Relaxed structures: R-3c AlF3(11-20) on Pm-3m ScF3(110)

2 cells of AlF3(11-20) on 3 of ScF3(110), with [2-201] along [1-11]; the film is strained by +3.0% and −3.1% in the plane and +0.6% along its normal. The learned potential PET-MAD placed the film on the substrate, for up to three pairs of terminations. DFT then relaxed up to 6 Å on each side of the interface, with the rest of the substrate held and the rest of the film rigid, and the same atoms of each slab alone.

The interface (32 Al, 159 F and 21 Sc atoms), relaxed in r2SCAN+rVV10:
212
Lattice="4.0316 5.7015 0 -8.0631 5.7015 0 0 0 53.76" pbc="T T F"
F 0 0.717 6.86
F -4.032 6.419 6.86
F 0 6.419 6.86
Sc 0.005 0.013 8.548
Sc -4.026 5.714 8.548
Sc 0.005 5.714 8.548
F -6.043 5.467 8.578
F -2.011 5.467 8.578
F 2.02 5.467 8.578
F -4.032 4.084 9.779
F -0.001 4.084 9.779
F -4.032 9.786 9.779
F 0.001 1.382 9.953
F -4.03 7.084 9.953
F 0.001 7.084 9.953
Sc -4.029 2.854 11.339
Sc 0.003 2.854 11.339
Sc -4.029 8.555 11.339
F -2.013 2.85 11.365
F -6.045 8.552 11.365
F -2.013 8.552 11.365
F 0 1.425 12.756
F -4.032 4.276 12.756
F 0 4.276 12.756
F -4.032 7.127 12.756
F 0 7.127 12.756
F -4.032 9.978 12.756
Sc 0 0 14.181
F -6.047 5.702 14.181
Sc -4.032 5.702 14.181
F -2.016 5.702 14.181
Sc 0 5.702 14.181
F 2.016 5.702 14.181
F 0 1.425 15.607
F -4.032 4.276 15.607
F 0 4.276 15.607
F -4.032 7.127 15.607
F 0 7.127 15.607
F -4.032 9.978 15.607
Sc -4.032 2.851 17.032
F -2.016 2.851 17.032
Sc 0 2.851 17.032
F 2.016 2.851 17.032
Sc -4.032 8.552 17.032
F -2.016 8.552 17.032
F 0 1.425 18.457
F -4.032 4.276 18.457
F 0 4.276 18.457
F -4.032 7.127 18.457
F 0 7.127 18.457
F -4.032 9.978 18.457
Sc 0 0 19.883
F -6.047 5.702 19.883
Sc -4.032 5.702 19.883
F -2.016 5.702 19.883
Sc 0 5.702 19.883
F 2.016 5.702 19.883
F 0 1.425 21.308
F -4.032 4.276 21.308
F 0 4.276 21.308
F -4.032 7.127 21.308
F 0 7.127 21.308
F -4.032 9.978 21.308
F 2.014 2.853 22.615
F -2 2.84 22.733
Sc 0.015 2.817 22.741
Sc -4.035 8.56 22.687
F -2.015 8.569 22.747
Sc -4.021 2.873 22.751
F -4.157 7.149 24.08
F 0.094 1.424 24.21
F -3.967 4.232 24.23
F 0.126 4.207 24.199
F -0.009 7.186 24.203
F -4.156 9.913 24.154
F -2.021 5.663 25.136
F -6.015 5.488 25.171
F 2.054 5.992 25.394
Sc -0.016 5.679 25.493
Sc -3.986 5.82 25.494
Sc -4.031 11.296 25.545
F -3.472 7.569 26.724
F -1.78 3.438 26.847
F -4.611 9.804 26.964
F 0.729 4.696 27.119
F -7.158 6.429 27.151
F -0.848 6.487 27.223
F -4.577 5.303 27.338
F 1.378 7.111 28.015
Al -3.885 8.625 28.137
F -2.511 9.818 28.12
Al -5.964 5.803 28.377
F -5.272 7.474 28.421
Al -1.903 2.978 28.457
Al 0.195 5.754 28.462
F -0.919 4.402 28.964
F -3.319 3.513 29.322
F -2.781 7.725 29.291
F 1.498 5.176 29.487
F -7.274 6.19 29.525
F -4.561 9.45 29.678
F -1.091 2.096 29.756
F -5.047 5.281 29.84
F -0.485 6.716 29.8
F 1.194 2.846 30.409
F -2.7 5.625 30.517
Al 2.204 4.279 30.83
Al -3.894 4.356 30.834
Al -1.911 7.185 30.785
Al 0.173 1.443 30.876
F -1.048 8.732 31.078
F 3.158 5.741 31.307
F -2.584 3.596 31.81
F -3.263 7.71 31.835
F 0.802 4.844 31.861
F -6.524 6.58 31.879
F -0.495 2.313 32.28
F -4.51 5.131 32.32
F -1.138 6.438 32.268
F -5.217 9.155 32.272
F -2.865 9.99 32.837
F 1.198 7.121 32.871
Al -1.864 2.866 33.297
Al -5.895 5.717 33.297
Al 0.152 5.717 33.296
Al -3.879 8.568 33.296
F -0.856 4.292 33.752
F -4.887 7.143 33.752
F -3.261 3.453 34.257
F 1.55 5.133 34.259
F -7.292 6.303 34.257
F -2.482 7.984 34.259
F -1.247 2.026 34.747
F -5.279 4.877 34.747
F -0.466 6.557 34.746
F -4.498 9.408 34.746
F 1.159 2.867 35.252
F -2.873 5.718 35.252
Al 0.152 1.441 35.708
Al -3.879 4.292 35.708
Al 2.168 4.292 35.709
Al -1.864 7.143 35.709
F 3.176 5.717 36.164
F -0.856 8.568 36.164
F -2.482 3.708 36.671
F 0.771 4.878 36.669
F -6.513 6.558 36.671
F -3.261 7.729 36.669
F -0.466 2.281 37.158
F -4.498 5.132 37.158
F -1.247 6.302 37.159
F -5.279 9.153 37.159
F 1.159 7.143 37.664
F -2.873 9.994 37.664
Al -1.864 2.866 38.121
Al -5.895 5.717 38.121
Al 0.152 5.717 38.12
Al -3.879 8.568 38.12
F -0.856 4.292 38.577
F -4.887 7.143 38.577
F -3.261 3.453 39.082
F 1.55 5.133 39.083
F -7.292 6.303 39.082
F -2.482 7.984 39.083
F -1.247 2.026 39.572
F -5.279 4.877 39.572
F -0.466 6.557 39.571
F -4.498 9.408 39.571
F 1.159 2.867 40.077
F -2.873 5.718 40.077
Al 0.152 1.441 40.533
Al -3.879 4.292 40.533
Al 2.168 4.292 40.533
Al -1.864 7.143 40.533
F 3.176 5.717 40.989
F -0.856 8.568 40.989
F -2.495 3.701 41.529
F 0.776 4.897 41.508
F -6.526 6.551 41.529
F -3.255 7.748 41.508
F -0.468 2.256 42.007
F -4.499 5.107 42.007
F -1.245 6.324 42.007
F -5.277 9.175 42.007
F 1.157 7.15 42.557
F -2.874 10.001 42.557
Al -1.837 2.859 42.983
Al -5.868 5.709 42.983
Al 0.132 5.729 42.975
Al -3.9 8.579 42.975
F -0.84 4.285 43.392
F -4.871 7.136 43.392
F 1.522 5.164 43.926
F -2.509 8.015 43.926
F -3.202 3.414 43.979
F -7.233 6.265 43.979
F -1.203 2.093 44.509
F -5.234 4.944 44.509
F -0.488 6.491 44.503
F -4.519 9.342 44.503
F 1.198 2.84 44.799
F -2.834 5.691 44.799
Al 2.115 4.317 45.349
Al -1.917 7.168 45.349
Al 0.198 1.424 45.381
Al -3.833 4.275 45.381
F 3.195 5.694 45.765
F -0.836 8.545 45.765
F 1.209 4.488 46.718
F -2.822 7.338 46.718
F 0.892 1.458 46.871
F -3.14 4.309 46.871

The strained slab of R-3c AlF3(11-20) alone (32 Al and 96 F atoms), relaxed in r2SCAN+rVV10:
128
Lattice="4.0316 5.7015 0 -8.0631 5.7015 0 0 0 33.6" pbc="T T F"
F -1.007 2.799 6.921
F -4.92 5.53 6.991
F -0.767 5.851 6.973
F -4.892 8.787 7.033
F 1.165 7.139 7.95
F -2.859 9.98 7.943
Al -1.819 2.851 8.346
Al -5.829 5.679 8.356
Al 0.109 5.737 8.357
Al -3.94 8.601 8.364
F -0.844 4.287 8.929
F -4.873 7.134 8.905
F -3.23 3.522 9.208
F 1.527 5.056 9.207
F -7.255 6.37 9.191
F -2.511 7.906 9.196
F -1.2 1.989 9.751
F -5.245 4.845 9.785
F -0.497 6.589 9.771
F -4.515 9.433 9.796
F 1.166 2.861 10.324
F -2.867 5.712 10.326
Al 0.177 1.427 10.724
Al -3.856 4.28 10.735
Al 2.149 4.297 10.735
Al -1.884 7.149 10.727
F 3.173 5.72 11.156
F -0.853 8.563 11.157
F -2.483 3.674 11.697
F 0.773 4.901 11.697
F -6.515 6.524 11.696
F -3.259 7.752 11.696
F -0.477 2.258 12.19
F -4.504 5.112 12.198
F -1.234 6.32 12.197
F -5.268 9.169 12.204
F 1.167 7.137 12.72
F -2.868 9.991 12.721
Al -1.861 2.864 13.171
Al -5.893 5.714 13.171
Al 0.155 5.714 13.17
Al -3.877 8.565 13.17
F -0.853 4.289 13.626
F -4.885 7.14 13.626
F -3.258 3.45 14.132
F 1.552 5.13 14.133
F -7.29 6.301 14.132
F -2.479 7.981 14.133
F -1.244 2.023 14.621
F -5.276 4.874 14.621
F -0.464 6.555 14.62
F -4.495 9.405 14.62
F 1.162 2.864 15.127
F -2.87 5.715 15.127
Al 0.155 1.438 15.583
Al -3.877 4.289 15.583
Al 2.17 4.289 15.583
Al -1.861 7.14 15.583
F 3.179 5.715 16.039
F -0.853 8.565 16.039
F -2.479 3.705 16.546
F 0.773 4.875 16.544
F -6.511 6.556 16.546
F -3.258 7.726 16.544
F -0.464 2.279 17.033
F -4.495 5.129 17.033
F -1.245 6.299 17.034
F -5.276 9.15 17.034
F 1.162 7.14 17.539
F -2.87 9.991 17.539
Al -1.861 2.864 17.995
Al -5.893 5.714 17.995
Al 0.155 5.714 17.995
Al -3.877 8.565 17.995
F -0.853 4.289 18.451
F -4.885 7.14 18.451
F -3.258 3.45 18.956
F 1.552 5.13 18.958
F -7.29 6.301 18.956
F -2.479 7.981 18.958
F -1.244 2.023 19.446
F -5.276 4.874 19.446
F -0.464 6.555 19.445
F -4.495 9.405 19.445
F 1.162 2.864 19.951
F -2.87 5.715 19.951
Al 0.155 1.438 20.407
Al -3.877 4.289 20.407
Al 2.17 4.289 20.408
Al -1.861 7.14 20.408
F 3.179 5.715 20.863
F -0.853 8.565 20.863
F -2.492 3.698 21.403
F 0.779 4.895 21.382
F -6.524 6.549 21.403
F -3.253 7.745 21.382
F -0.465 2.253 21.881
F -4.497 5.104 21.881
F -1.243 6.321 21.881
F -5.274 9.172 21.881
F 1.16 7.148 22.431
F -2.872 9.998 22.431
Al 0.134 5.726 22.849
Al -3.897 8.576 22.849
Al -1.834 2.856 22.857
Al -5.866 5.707 22.857
F -0.837 4.282 23.266
F -4.869 7.133 23.266
F 1.525 5.161 23.8
F -2.507 8.012 23.8
F -3.199 3.411 23.854
F -7.231 6.262 23.854
F -1.2 2.091 24.383
F -5.232 4.941 24.383
F -0.485 6.489 24.377
F -4.517 9.339 24.377
F 1.2 2.838 24.673
F -2.831 5.688 24.673
Al 2.117 4.315 25.223
Al -1.914 7.165 25.223
Al 0.201 1.421 25.255
Al -3.831 4.272 25.255
F 3.198 5.692 25.64
F -0.834 8.542 25.64
F 1.212 4.485 26.592
F -2.82 7.336 26.592
F 0.894 1.455 26.745
F -3.137 4.306 26.745
